Relaxed structures: C2/m Pt3Si(10-1) on Pnnm PtO2(100)

1 cell of Pt3Si(10-1) on 3 of PtO2(100), with [101] along [01-1]; the film is strained by −0.6% and −2.2% in the plane and +1.7% along its normal. The learned potential PET-MAD placed the film on the substrate, for up to three pairs of terminations. DFT then relaxed up to 6 Å on each side of the interface, with the rest of the substrate held and the rest of the film rigid, and the same atoms of each slab alone.

The interface (60 O, 60 Pt and 10 Si atoms), relaxed in r2SCAN+rVV10:
130
Lattice="3.1543 4.5249 0 -6.3087 4.5249 0 0 0 50.4" pbc="T T F"
O 0 1.444 7.365
O -3.154 5.969 7.365
O 0 5.969 7.365
Pt -1.58 2.271 8.211
Pt 1.574 2.271 8.211
Pt -1.58 6.796 8.211
O -3.156 3.373 8.829
O -0.002 3.373 8.829
O -3.156 7.898 8.829
O -4.73 5.624 9.804
O -1.576 5.624 9.804
O 1.578 5.624 9.804
Pt -6.308 4.524 10.445
Pt -3.154 4.524 10.445
Pt 0.001 4.524 10.445
O -4.73 3.444 11.096
O -1.576 3.444 11.096
O 1.578 3.445 11.096
O 0.001 1.188 12.059
O -3.153 5.713 12.059
O 0.001 5.713 12.059
Pt -1.577 2.262 12.704
Pt 1.577 2.262 12.704
Pt -1.577 6.787 12.704
O -3.154 3.347 13.333
O 0 3.347 13.333
O -3.154 7.872 13.333
O -4.731 5.609 14.325
O -1.577 5.609 14.325
O 1.577 5.609 14.325
Pt 0 0 14.954
Pt -3.154 4.525 14.954
Pt 0 4.525 14.954
O -4.731 3.44 15.584
O -1.577 3.44 15.584
O 1.577 3.44 15.584
O 0 1.178 16.576
O -3.154 5.703 16.576
O 0 5.703 16.576
Pt -1.577 2.262 17.205
Pt 1.577 2.262 17.205
Pt -1.577 6.787 17.205
O -3.154 3.347 17.834
O 0 3.347 17.834
O -3.154 7.872 17.834
O -4.731 5.609 18.827
O -1.577 5.609 18.827
O 1.577 5.609 18.827
Pt 0 0 19.456
Pt -3.154 4.525 19.456
Pt 0 4.525 19.456
O -4.731 3.44 20.085
O -1.577 3.44 20.085
O 1.577 3.44 20.085
O 0 1.178 21.077
O -3.154 5.703 21.077
O 0 5.703 21.077
Pt -1.577 2.262 21.706
Pt 1.577 2.262 21.706
Pt -1.577 6.787 21.706
O -3.154 3.347 22.336
O 0 3.347 22.336
O -3.154 7.872 22.336
O -4.731 5.609 23.328
O -1.577 5.609 23.328
O 1.577 5.609 23.328
Pt -3.159 4.528 23.948
Pt 0.006 4.53 23.947
Pt 0.001 0.005 23.955
O -1.572 3.428 24.533
O -4.735 3.439 24.562
O 1.579 3.443 24.567
O -0.001 1.192 25.578
O -3.155 5.702 25.565
O 0.015 5.71 25.565
Pt -1.577 2.327 26.153
Pt 1.592 2.282 26.185
Pt -1.575 6.787 26.178
O -3.173 3.349 26.775
O 0.016 3.346 26.828
O -3.138 7.859 26.835
O -1.59 5.649 27.83
O -4.678 5.713 27.868
O -1.608 1.281 27.962
Pt 0.061 0.113 28.503
Pt -3.19 4.569 28.462
Pt -0.001 4.614 28.512
O -1.545 3.508 29.191
O -4.766 3.57 29.196
O 1.624 3.594 29.188
Si -1.484 1.897 29.641
Pt -2.988 6.254 30.397
Pt 0.398 1.35 30.949
Pt -0.2 5.837 30.919
Pt 1.808 3.799 31.266
Pt -2.241 3.896 31.427
Pt -1.73 7.945 32.093
Si -0.168 3.391 32.326
Si -3.065 5.996 32.667
Pt -1.546 1.532 33.044
Pt -5.147 5.658 33.76
Pt 2.441 3.57 33.872
Pt -0.956 5.998 33.884
Pt -2.843 3.964 34.004
Pt -0.145 3.509 34.679
Si -1.77 8.049 35.033
Si -1.506 1.566 35.393
Pt -3.073 6.089 35.805
Pt 0.616 1.579 36.614
Pt -2.225 3.559 36.586
Pt 1.938 4.024 36.585
Pt -0.391 5.639 36.613
Pt -4.841 3.573 37.395
Si -0.11 3.566 37.791
Si -3.073 6.123 38.138
Pt -1.466 1.625 38.593
Pt 2.493 3.601 39.263
Pt -2.799 4.04 39.318
Pt -5.102 5.678 39.349
Pt -0.955 6.09 39.288
Pt -0.104 3.604 40.124
Si -4.874 3.537 40.435
Si -1.456 1.665 40.966
Pt -3.031 6.183 41.223
Pt 2.009 4.072 42.031
Pt 0.659 1.633 42.104
Pt -2.194 3.672 42.079
Pt -0.378 5.775 42.054
Pt -4.785 3.686 42.643
Si -0.08 3.636 43.036

The strained slab of C2/m Pt3Si(10-1) alone (30 Pt and 10 Si atoms), relaxed in r2SCAN+rVV10:
40
Lattice="3.1543 4.5249 0 -6.3087 4.5249 0 0 0 25.92" pbc="T T F"
Si -1.545 1.492 6.527
Pt -3.122 6.006 6.951
Pt -2.287 3.505 7.444
Pt 0.58 1.458 7.466
Pt 1.901 3.877 7.51
Pt -0.477 5.577 7.531
Pt -1.74 8.005 8.293
Si -0.176 3.458 8.602
Si -3.043 6.143 9.174
Pt -1.511 1.534 9.436
Pt -2.81 3.997 10.196
Pt -5.12 5.641 10.227
Pt 2.5 3.595 10.263
Pt -0.939 6.076 10.283
Pt -0.138 3.532 10.976
Si -4.837 3.563 11.419
Si -1.484 1.607 11.778
Pt -3.062 6.118 12.165
Pt -2.213 3.588 12.946
Pt 1.949 4.052 12.945
Pt 0.627 1.608 12.974
Pt -0.38 5.668 12.973
Pt -4.83 3.602 13.755
Si -0.099 3.595 14.151
Si -3.062 6.152 14.498
Pt -1.455 1.653 14.953
Pt 2.504 3.629 15.623
Pt -0.944 6.119 15.648
Pt -2.788 4.068 15.678
Pt -5.091 5.707 15.709
Pt -0.093 3.632 16.485
Si -4.863 3.566 16.796
Si -1.445 1.694 17.326
Pt -3.02 6.212 17.583
Pt -2.183 3.701 18.439
Pt 2.02 4.101 18.391
Pt -0.367 5.804 18.415
Pt 0.67 1.662 18.464
Pt -4.774 3.714 19.003
Si -0.068 3.665 19.396
